Relaxed structures: P4/nmm SnO(001) on I-43d Bi4Ge3O12(100)

8 cells of SnO(001) on 1 of Bi4Ge3O12(100), with [1-10] along [001]; the film is strained by −2.5% and −2.5% in the plane and +2.0% along its normal. The learned potential PET-MAD placed the film on the substrate, for up to three pairs of terminations. DFT then relaxed up to 6 Å on each side of the interface, with the rest of the substrate held and the rest of the film rigid, and the same atoms of each slab alone.

The strained slab of P4/nmm SnO(001) alone (80 O and 80 Sn atoms), relaxed in r2SCAN+rVV10:
160
Lattice="10.468 0 0 0 10.468 0 0 0 35.84" pbc="T T F"
Sn 3.54 1.045 6.931
Sn 8.774 1.045 6.931
Sn 0.923 3.662 6.93
Sn 6.157 3.662 6.93
Sn 3.54 6.279 6.931
Sn 8.774 6.279 6.931
Sn 0.923 8.896 6.93
Sn 6.157 8.896 6.931
O 2.231 2.353 8.118
O 4.849 2.353 8.118
O 7.465 2.353 8.118
O 10.083 2.353 8.118
O 2.232 4.97 8.118
O 4.848 4.97 8.118
O 7.466 4.97 8.118
O 10.082 4.97 8.118
O 2.231 7.588 8.118
O 4.849 7.587 8.118
O 7.465 7.587 8.118
O 10.083 7.587 8.118
O 2.232 10.204 8.118
O 4.848 10.204 8.118
O 7.466 10.204 8.118
O 10.082 10.204 8.118
Sn 0.923 1.044 9.302
Sn 6.157 1.044 9.302
Sn 3.54 3.662 9.302
Sn 8.774 3.662 9.302
Sn 0.923 6.279 9.302
Sn 6.157 6.279 9.302
Sn 3.54 8.896 9.302
Sn 8.774 8.896 9.302
Sn 3.541 1.04 11.868
Sn 8.775 1.04 11.868
Sn 0.924 3.657 11.868
Sn 6.158 3.657 11.868
Sn 3.541 6.274 11.868
Sn 8.775 6.274 11.868
Sn 0.924 8.891 11.868
Sn 6.158 8.891 11.868
O 2.232 2.349 13.051
O 4.849 2.348 13.05
O 7.467 2.349 13.051
O 10.083 2.348 13.05
O 2.232 4.965 13.05
O 4.85 4.965 13.051
O 7.466 4.965 13.05
O 10.084 4.965 13.051
O 2.232 7.582 13.051
O 4.849 7.582 13.05
O 7.467 7.582 13.051
O 10.083 7.582 13.05
O 2.232 10.199 13.05
O 4.85 10.2 13.051
O 7.466 10.199 13.05
O 10.084 10.2 13.051
Sn 0.925 1.04 14.234
Sn 6.159 1.04 14.234
Sn 3.542 3.657 14.234
Sn 8.776 3.657 14.234
Sn 0.925 6.274 14.234
Sn 6.159 6.274 14.234
Sn 3.542 8.891 14.234
Sn 8.776 8.891 14.234
Sn 3.541 1.04 16.735
Sn 8.775 1.04 16.735
Sn 0.924 3.657 16.735
Sn 6.158 3.657 16.735
Sn 3.541 6.274 16.735
Sn 8.775 6.274 16.735
Sn 0.924 8.891 16.735
Sn 6.158 8.891 16.735
O 2.232 2.349 17.919
O 4.849 2.348 17.918
O 7.467 2.349 17.919
O 10.083 2.348 17.918
O 2.232 4.965 17.918
O 4.85 4.965 17.919
O 7.466 4.965 17.918
O 10.084 4.965 17.919
O 2.232 7.582 17.919
O 4.849 7.582 17.918
O 7.467 7.582 17.919
O 10.083 7.582 17.918
O 2.232 10.199 17.918
O 4.85 10.2 17.919
O 7.466 10.199 17.918
O 10.084 10.2 17.919
Sn 0.925 1.04 19.101
Sn 6.159 1.04 19.101
Sn 3.542 3.657 19.101
Sn 8.776 3.657 19.101
Sn 0.925 6.274 19.101
Sn 6.159 6.274 19.101
Sn 3.542 8.891 19.101
Sn 8.776 8.891 19.101
Sn 3.541 1.04 21.603
Sn 8.775 1.04 21.603
Sn 0.924 3.657 21.603
Sn 6.158 3.657 21.603
Sn 3.541 6.274 21.603
Sn 8.775 6.274 21.603
Sn 0.924 8.891 21.603
Sn 6.158 8.891 21.603
O 2.232 2.349 22.786
O 4.849 2.348 22.785
O 7.467 2.349 22.786
O 10.083 2.348 22.785
O 2.232 4.965 22.785
O 4.85 4.965 22.786
O 7.466 4.965 22.785
O 10.084 4.965 22.786
O 2.232 7.582 22.786
O 4.849 7.582 22.785
O 7.467 7.582 22.786
O 10.083 7.582 22.785
O 2.232 10.199 22.785
O 4.85 10.2 22.786
O 7.466 10.199 22.785
O 10.084 10.2 22.786
Sn 0.925 1.04 23.969
Sn 6.159 1.04 23.969
Sn 3.542 3.657 23.969
Sn 8.776 3.657 23.969
Sn 0.925 6.274 23.969
Sn 6.159 6.274 23.969
Sn 3.542 8.891 23.969
Sn 8.776 8.891 23.969
Sn 3.541 1.048 26.57
Sn 8.775 1.048 26.57
Sn 0.924 3.666 26.57
Sn 6.158 3.666 26.57
Sn 3.541 6.283 26.57
Sn 8.775 6.283 26.57
Sn 0.924 8.899 26.57
Sn 6.158 8.899 26.57
O 2.232 2.357 27.753
O 4.848 2.357 27.752
O 7.466 2.357 27.753
O 10.082 2.357 27.752
O 2.231 4.974 27.752
O 4.849 4.974 27.753
O 7.465 4.974 27.752
O 10.083 4.974 27.753
O 2.232 7.591 27.753
O 4.848 7.591 27.752
O 7.466 7.591 27.753
O 10.082 7.591 27.752
O 2.231 10.208 27.752
O 4.849 10.208 27.753
O 7.465 10.208 27.752
O 10.083 10.208 27.753
Sn 0.925 1.049 28.948
Sn 6.159 1.049 28.948
Sn 3.542 3.666 28.948
Sn 8.776 3.666 28.948
Sn 0.925 6.283 28.948
Sn 6.159 6.283 28.948
Sn 3.542 8.9 28.948
Sn 8.776 8.9 28.948
